Relaxed crystal structures

Sr4MnRuO8 (Cmmm), relaxed in r2SCAN+U:
{"group": "Cmmm", "cell": {"a": 5.573, "b": 12.382, "c": 5.572}, "sites": [["Sr", "4i", 0, 0.3553, 0], ["Sr", "4j", 0, 0.1423, 0.5], ["Mn", "2a", 0, 0, 0], ["Ru", "2c", 0.5, 0, 0.5], ["O", "4i", 0, 0.1567, 0], ["O", "4j", 0, 0.3391, 0.5], ["O", "8o", 0.2559, 0, 0.2559]]}

Mn2RuO6 (P42/mnm), relaxed in r2SCAN+U:
{"group": "P4_2/mnm", "cell": {"a": 4.48, "c": 8.835}, "sites": [["Ru", "2a", 0, 0, 0], ["Mn", "4e", 0, 0, 0.3334], ["O", "4f", 0.3088, 0.3088, 0], ["O", "8j", 0.3042, 0.3042, 0.3298]]}

SrMn4O8 (P-1), relaxed in r2SCAN+U:
{"group": "P-1", "cell": {"a": 5.689, "b": 5.705, "c": 5.937, "alpha": 66.4, "beta": 67.14, "gamma": 67.36}, "sites": [["Sr", "1a", 0, 0, 0], ["Mn", "1e", 0.5, 0.5, 0], ["Mn", "1f", 0.5, 0, 0.5], ["Mn", "1g", 0, 0.5, 0.5], ["Mn", "1h", 0.5, 0.5, 0.5], ["O", "2i", 0.2719, 0.2726, 0.6703], ["O", "2i", 0.2781, 0.6693, 0.2724], ["O", "2i", 0.2874, 0.7512, 0.6789], ["O", "2i", 0.3359, 0.2139, 0.2269]]}

SrMn4O8 (I4/m), relaxed in r2SCAN+U:
{"group": "I4/m", "cell": {"a": 9.494, "c": 3.086}, "sites": [["Sr", "2a", 0, 0, 0], ["Mn", "8h", 0.1509, 0.3346, 0], ["O", "8h", 0.0437, 0.6666, 0], ["O", "8h", 0.3113, 0.6474, 0]]}

SrMn4O8 (I4/m), relaxed in PBE+U:
{"group": "I4/m", "cell": {"a": 9.615, "c": 3.146}, "sites": [["Sr", "2a", 0, 0, 0], ["Mn", "8h", 0.1508, 0.3346, 0], ["O", "8h", 0.0439, 0.6681, 0], ["O", "8h", 0.3116, 0.6474, 0]]}

Sr2MnRuO6 (I4/m), relaxed in r2SCAN+U:
{"group": "I4/m", "cell": {"a": 5.383, "c": 8.289}, "sites": [["Sr", "4d", 0, 0.5, 0.25], ["Mn", "2a", 0, 0, 0], ["Ru", "2b", 0, 0, 0.5], ["O", "4e", 0, 0, 0.2639], ["O", "8h", 0.291, 0.204, 0]]}
